Relaxed structures: Pnma TlAgTe(001) on R-3c Ga2O3(0001)

1 cell of TlAgTe(001) on 2 of Ga2O3(0001), with [010] along [1-210]; the film is strained by +2.2% and −1.0% in the plane and −1.3% along its normal. The learned potential PET-MAD placed the film on the substrate, for up to three pairs of terminations. DFT then relaxed up to 6 Å on each side of the interface, with the rest of the substrate held and the rest of the film rigid, and the same atoms of each slab alone.

The interface (12 Ag, 32 Ga, 48 O, 12 Te and 12 Tl atoms), relaxed in r2SCAN+rVV10:
116
Lattice="4.9855 0 0 0 8.6351 0 0 0 53.76" pbc="T T F"
Ga 0 2.878 6.84
Ga 2.492 7.196 6.84
O 1.554 0.06 6.975
O 4.154 1.317 6.976
O 1.766 2.94 6.974
O 4.047 4.377 6.975
O 1.662 5.634 6.976
O 4.259 7.258 6.974
Ga 2.492 1.438 7.864
Ga 4.984 5.756 7.864
Ga 4.985 0 8.217
Ga 2.492 4.318 8.217
O 3.268 0.106 9.214
O 0.952 1.434 9.215
O 3.258 2.776 9.214
O 0.775 4.424 9.214
O 3.445 5.751 9.215
O 0.765 7.094 9.214
Ga 4.985 2.879 10.071
Ga 2.492 7.196 10.071
Ga 2.493 1.44 10.633
Ga 0 5.757 10.633
O 4.229 1.568 11.464
O 1.513 2.878 11.464
O 4.229 4.188 11.464
O 1.736 5.886 11.464
O 4.005 7.196 11.464
O 1.736 8.506 11.464
Ga 0 0 12.289
Ga 2.493 4.318 12.289
Ga 0 2.878 12.877
Ga 2.493 7.196 12.877
O 3.473 0 13.701
O 0.756 1.31 13.701
O 3.249 3.008 13.701
O 0.98 4.318 13.701
O 3.249 5.628 13.701
O 0.756 7.325 13.701
Ga 2.493 1.439 14.526
Ga 0 5.757 14.526
Ga 0 0 15.114
Ga 2.493 4.318 15.114
O 1.736 0.129 15.938
O 4.005 1.439 15.938
O 1.736 2.749 15.938
O 4.229 4.447 15.938
O 1.513 5.757 15.938
O 4.229 7.067 15.938
Ga 0 2.878 16.762
Ga 2.493 7.196 16.762
Ga 2.493 1.439 17.351
Ga 0 5.757 17.351
O 0.754 1.569 18.164
O 3.47 2.885 18.167
O 0.757 4.184 18.177
O 3.244 5.876 18.168
O 0.983 7.196 18.161
O 3.251 8.505 18.162
Ga 4.984 0 18.97
Ga 2.493 4.313 18.99
Ga 0.004 2.879 19.576
Ga 2.486 7.187 19.575
O 1.525 0.009 20.389
O 4.216 1.337 20.4
O 1.737 2.982 20.433
O 4.023 4.318 20.429
O 1.71 5.62 20.409
O 4.226 7.294 20.376
Ga 4.971 5.757 21.343
Ga 2.498 1.431 21.355
Ga 0.004 8.617 21.723
Ga 2.484 4.324 21.771
O 3.325 0.141 22.56
O 0.952 1.35 22.65
O 3.408 5.737 22.637
O 0.721 7.097 22.612
O 3.212 2.826 22.71
O 0.8 4.393 22.672
Ga 4.984 2.811 23.054
Ga 2.48 7.261 23.079
Tl 4.944 5.663 24.805
Ag 2.447 1.859 24.872
Te 2.44 7.664 25.655
Te 4.964 2.526 26.141
Ag 4.928 8.453 26.802
Tl 2.465 4.742 27.212
Tl 2.444 0.641 28.52
Ag 4.951 3.59 28.949
Te 4.95 6.653 28.964
Ag 2.457 6.481 30.295
Te 2.457 3.513 30.493
Tl 4.949 0.872 31.029
Tl 4.949 5.196 32.206
Te 2.457 7.833 32.742
Ag 2.456 2.17 32.943
Ag 4.949 7.997 34.162
Te 4.948 2.328 34.357
Tl 2.457 4.971 34.889
Tl 2.455 0.646 36.077
Te 4.948 6.643 36.607
Ag 4.949 3.672 36.803
Ag 2.457 6.481 38.022
Te 2.457 3.513 38.219
Tl 4.949 0.872 38.755
Tl 4.949 5.196 39.932
Te 2.457 7.833 40.468
Ag 2.456 2.17 40.669
Ag 4.949 7.926 41.931
Te 4.949 2.41 42.125
Tl 2.456 4.849 42.391
Tl 2.458 0.619 43.759
Ag 4.946 3.869 44.617
Te 4.95 6.876 44.557
Ag 2.457 5.711 45.181
Te 2.451 3.064 46.068
Tl 4.952 1.112 46.831

The strained slab of Pnma TlAgTe(001) alone (12 Ag, 12 Te and 12 Tl atoms), relaxed in r2SCAN+rVV10:
36
Lattice="4.9855 0 0 0 8.6351 0 0 0 35.84" pbc="T T F"
Tl 4.912 5.37 6.656
Te 2.417 7.36 7.33
Ag 2.447 1.331 8.244
Te 4.935 2.526 8.822
Ag 4.912 8.113 8.772
Tl 2.432 4.886 9.663
Tl 2.422 0.467 11.012
Te 4.92 6.684 11.288
Ag 4.919 3.448 11.477
Ag 2.427 6.434 12.737
Te 2.427 3.466 12.934
Tl 4.919 0.825 13.47
Tl 4.919 5.15 14.647
Te 2.427 7.787 15.183
Ag 2.426 2.124 15.384
Ag 4.918 7.95 16.604
Te 4.918 2.282 16.798
Tl 2.426 4.925 17.33
Tl 2.425 0.599 18.519
Te 4.918 6.597 19.048
Ag 4.919 3.626 19.244
Ag 2.427 6.434 20.463
Te 2.427 3.466 20.66
Tl 4.919 0.825 21.197
Tl 4.919 5.15 22.374
Te 2.427 7.787 22.91
Ag 2.426 2.124 23.111
Ag 4.919 7.879 24.372
Te 4.919 2.363 24.567
Tl 2.426 4.803 24.832
Tl 2.428 0.573 26.2
Te 4.92 6.83 26.999
Ag 4.916 3.822 27.058
Ag 2.427 5.665 27.622
Te 2.421 3.017 28.509
Tl 4.922 1.065 29.272

The interface (12 Ag, 32 Ga, 48 O, 12 Te and 12 Tl atoms), relaxed in r2SCAN+rVV10:
116
Lattice="4.9855 0 0 0 8.6351 0 0 0 53.76" pbc="T T F"
Ga 0 2.878 6.841
Ga 2.492 7.196 6.841
O 1.554 0.06 6.976
O 4.154 1.317 6.976
O 1.766 2.94 6.975
O 4.047 4.377 6.976
O 1.662 5.634 6.976
O 4.259 7.258 6.975
Ga 2.492 1.438 7.864
Ga 4.984 5.756 7.864
Ga 4.985 0 8.218
Ga 2.492 4.318 8.218
O 3.268 0.106 9.214
O 0.952 1.434 9.216
O 3.258 2.776 9.214
O 0.775 4.424 9.214
O 3.445 5.751 9.216
O 0.765 7.094 9.214
Ga 4.985 2.879 10.071
Ga 2.492 7.196 10.071
Ga 2.493 1.44 10.634
Ga 0 5.757 10.634
O 4.229 1.568 11.465
O 1.513 2.878 11.465
O 4.229 4.188 11.465
O 1.736 5.886 11.465
O 4.005 7.196 11.465
O 1.736 8.506 11.465
Ga 0 0 12.289
Ga 2.493 4.318 12.289
Ga 0 2.878 12.878
Ga 2.493 7.196 12.878
O 3.473 0 13.702
O 0.756 1.31 13.702
O 3.249 3.008 13.702
O 0.98 4.318 13.702
O 3.249 5.628 13.702
O 0.756 7.325 13.702
Ga 2.493 1.439 14.526
Ga 0 5.757 14.526
Ga 0 0 15.115
Ga 2.493 4.318 15.115
O 1.736 0.129 15.939
O 4.005 1.439 15.939
O 1.736 2.749 15.939
O 4.229 4.447 15.939
O 1.513 5.757 15.939
O 4.229 7.067 15.939
Ga 0 2.878 16.763
Ga 2.493 7.196 16.763
Ga 2.493 1.439 17.352
Ga 0 5.757 17.352
O 0.761 1.56 18.174
O 3.484 2.878 18.155
O 0.766 4.199 18.175
O 3.235 5.883 18.162
O 0.961 7.212 18.182
O 3.252 8.498 18.168
Ga 4.976 0.015 19.014
Ga 2.502 4.303 18.99
Ga 2.491 7.203 19.527
Ga 4.983 2.875 19.595
O 4.207 1.301 20.395
O 1.74 2.988 20.375
O 4.004 4.338 20.376
O 1.737 5.705 20.465
O 4.189 7.29 20.463
O 1.551 8.617 20.47
Ga 2.483 1.469 21.416
Ga 4.978 5.721 21.367
Ga 4.97 0.049 21.792
Ga 2.492 4.273 21.774
Ga 2.466 7.172 22.547
O 3.25 2.79 22.605
O 0.807 4.427 22.56
O 3.299 0.112 22.681
O 0.924 1.417 22.651
O 3.435 5.679 22.687
O 0.686 7.139 22.696
Ga 4.982 2.905 23.198
Ag 4.809 6.16 24.772
Tl 2.378 0.963 25.281
Te 4.878 3.432 25.689
Tl 2.367 4.89 27.217
Te 4.853 7.482 27.159
Ag 4.84 1.585 27.763
Ag 2.366 7.633 28.711
Te 2.35 1.98 29.094
Tl 4.845 4.626 29.633
Tl 4.843 0.37 30.732
Te 2.351 6.368 31.268
Ag 2.35 3.396 31.469
Ag 4.843 6.205 32.688
Te 4.842 3.238 32.883
Tl 2.35 0.595 33.415
Tl 2.349 4.92 34.603
Te 4.842 7.558 35.133
Ag 4.843 1.894 35.329
Ag 2.351 7.72 36.548
Te 2.351 2.053 36.745
Tl 4.843 4.695 37.281
Tl 4.843 0.37 38.458
Te 2.351 6.368 38.994
Ag 2.35 3.396 39.196
Ag 4.843 6.205 40.415
Te 4.842 3.238 40.609
Tl 2.35 0.595 41.141
Tl 2.352 4.858 42.268
Te 4.843 7.643 42.811
Ag 4.845 2.024 43.15
Ag 2.351 7.553 44.279
Te 2.352 1.94 44.522
Tl 4.843 5.047 44.814
Ag 2.352 4.051 46.104
Tl 4.858 0.153 46.491
Te 2.364 6.563 46.902

The strained slab of Pnma TlAgTe(001) alone (12 Ag, 12 Te and 12 Tl atoms), relaxed in r2SCAN+rVV10:
36
Lattice="4.9855 0 0 0 8.6351 0 0 0 35.84" pbc="T T F"
Te 4.838 3.096 6.963
Tl 2.345 0.85 7.449
Ag 4.836 5.607 7.767
Tl 2.344 4.577 9.008
Te 4.834 7.714 9.357
Ag 4.835 2.103 9.56
Ag 2.341 7.588 10.716
Te 2.341 2.014 11.042
Tl 4.835 4.766 11.576
Tl 4.833 0.398 12.716
Te 2.341 6.396 13.252
Ag 2.34 3.424 13.454
Ag 4.832 6.233 14.673
Te 4.832 3.266 14.867
Tl 2.34 0.623 15.399
Tl 2.339 4.949 16.588
Te 4.832 7.586 17.117
Ag 4.832 1.922 17.314
Ag 2.341 7.749 18.532
Te 2.34 2.082 18.73
Tl 4.832 4.723 19.266
Tl 4.833 0.398 20.443
Te 2.341 6.396 20.979
Ag 2.34 3.424 21.18
Ag 4.832 6.233 22.399
Te 4.832 3.266 22.593
Tl 2.34 0.623 23.126
Tl 2.342 4.886 24.252
Te 4.832 7.672 24.795
Ag 4.835 2.052 25.134
Ag 2.341 7.581 26.264
Te 2.342 1.969 26.507
Tl 4.833 5.076 26.799
Ag 2.341 4.079 28.089
Tl 4.847 0.182 28.475
Te 2.353 6.592 28.887

The interface (12 Ag, 32 Ga, 48 O, 12 Te and 12 Tl atoms), relaxed in r2SCAN+rVV10:
116
Lattice="4.9855 0 0 0 8.6351 0 0 0 56" pbc="T T F"
Ga 0 2.878 6.967
Ga 2.492 7.196 6.967
O 1.554 0.06 7.101
O 4.154 1.317 7.102
O 1.766 2.94 7.1
O 4.047 4.377 7.101
O 1.662 5.634 7.102
O 4.259 7.258 7.1
Ga 2.492 1.438 7.99
Ga 4.984 5.756 7.99
Ga 4.985 0 8.344
Ga 2.492 4.318 8.344
O 3.268 0.106 9.34
O 0.952 1.434 9.341
O 3.258 2.776 9.34
O 0.775 4.424 9.34
O 3.445 5.751 9.341
O 0.765 7.094 9.34
Ga 4.985 2.879 10.197
Ga 2.492 7.196 10.197
Ga 2.493 1.44 10.76
Ga 0 5.757 10.76
O 4.229 1.568 11.591
O 1.513 2.878 11.591
O 4.229 4.188 11.591
O 1.736 5.886 11.591
O 4.005 7.196 11.591
O 1.736 8.506 11.591
Ga 0 0 12.415
Ga 2.493 4.318 12.415
Ga 0 2.878 13.004
Ga 2.493 7.196 13.004
O 3.473 0 13.828
O 0.756 1.31 13.828
O 3.249 3.008 13.828
O 0.98 4.318 13.828
O 3.249 5.628 13.828
O 0.756 7.325 13.828
Ga 2.493 1.439 14.652
Ga 0 5.757 14.652
Ga 0 0 15.241
Ga 2.493 4.318 15.241
O 1.736 0.129 16.065
O 4.005 1.439 16.065
O 1.736 2.749 16.065
O 4.229 4.447 16.065
O 1.513 5.757 16.065
O 4.229 7.067 16.065
Ga 0 2.878 16.889
Ga 2.493 7.196 16.889
Ga 2.493 1.439 17.477
Ga 0 5.757 17.477
O 0.757 1.564 18.299
O 3.48 2.878 18.288
O 0.767 4.198 18.306
O 3.24 5.881 18.289
O 0.968 7.206 18.301
O 3.251 8.503 18.294
Ga 4.977 0.007 19.124
Ga 2.506 4.311 19.121
Ga 0.002 2.883 19.715
Ga 2.489 7.196 19.661
O 4.208 1.313 20.522
O 1.748 2.979 20.512
O 4.013 4.323 20.521
O 1.539 0.012 20.551
O 1.723 5.687 20.573
O 4.195 7.291 20.564
Ga 2.49 1.459 21.484
Ga 4.977 5.731 21.539
Ga 4.985 0.042 21.889
Ga 2.496 4.257 21.896
O 3.283 0.076 22.738
O 0.828 4.419 22.713
Ga 2.467 7.108 22.714
O 0.899 1.447 22.782
O 3.238 2.764 22.789
O 3.438 5.638 22.792
O 0.697 7.164 22.788
Ga 4.972 2.957 23.367
Tl 2.405 1.107 24.902
Te 4.925 3.401 26.033
Ag 4.866 0.922 27.303
Ag 2.402 2.873 27.622
Te 2.379 8.39 28.095
Tl 4.884 5.923 28.413
Tl 4.891 1.542 30.13
Te 2.397 4.08 30.185
Ag 2.395 7.091 30.546
Ag 4.887 4.245 31.726
Te 4.887 7.214 31.923
Tl 2.393 1.22 32.459
Tl 2.394 5.53 33.636
Te 4.887 2.893 34.172
Ag 4.886 8.556 34.374
Ag 2.393 2.73 35.593
Te 2.393 8.398 35.787
Tl 4.887 5.755 36.319
Tl 4.885 1.446 37.508
Te 2.393 4.083 38.038
Ag 2.394 7.054 38.234
Ag 4.887 4.245 39.453
Te 4.887 7.214 39.65
Tl 2.393 1.22 40.186
Tl 2.394 5.53 41.363
Te 4.887 2.893 41.899
Ag 4.886 8.556 42.1
Ag 2.394 2.816 43.321
Te 2.393 8.381 43.559
Tl 4.886 5.865 43.736
Tl 4.887 1.42 45.394
Te 2.394 3.872 45.94
Ag 2.387 6.889 45.947
Ag 4.886 5.056 46.519
Te 4.88 7.585 47.637
Tl 2.39 5.918 48.98

The strained slab of Pnma TlAgTe(001) alone (12 Ag, 12 Te and 12 Tl atoms), relaxed in r2SCAN+rVV10:
36
Lattice="4.9855 0 0 0 8.6351 0 0 0 38.4" pbc="T T F"
Tl 2.401 1.492 7.247
Te 4.916 3.299 8.546
Ag 4.847 0.751 9.598
Ag 2.401 2.649 10.142
Te 2.362 8.192 10.159
Tl 4.87 5.773 10.745
Tl 4.891 1.597 12.357
Te 2.392 4.072 12.574
Ag 2.391 7.192 12.787
Ag 4.884 4.264 14.008
Te 4.884 7.232 14.206
Tl 2.39 1.238 14.742
Tl 2.391 5.548 15.919
Te 4.884 2.911 16.455
Ag 4.883 8.575 16.656
Ag 2.39 2.748 17.875
Te 2.39 8.416 18.07
Tl 4.884 5.773 18.602
Tl 4.882 1.464 19.79
Te 2.389 4.101 20.32
Ag 2.391 7.073 20.516
Ag 4.884 4.264 21.735
Te 4.884 7.232 21.932
Tl 2.39 1.238 22.468
Tl 2.391 5.548 23.645
Te 4.884 2.911 24.181
Ag 4.883 8.575 24.382
Ag 2.391 2.834 25.603
Te 2.39 8.399 25.841
Tl 4.883 5.884 26.019
Tl 4.884 1.438 27.676
Te 2.392 3.89 28.223
Ag 2.384 6.907 28.23
Ag 4.883 5.075 28.801
Te 4.877 7.604 29.919
Tl 2.388 5.937 31.263
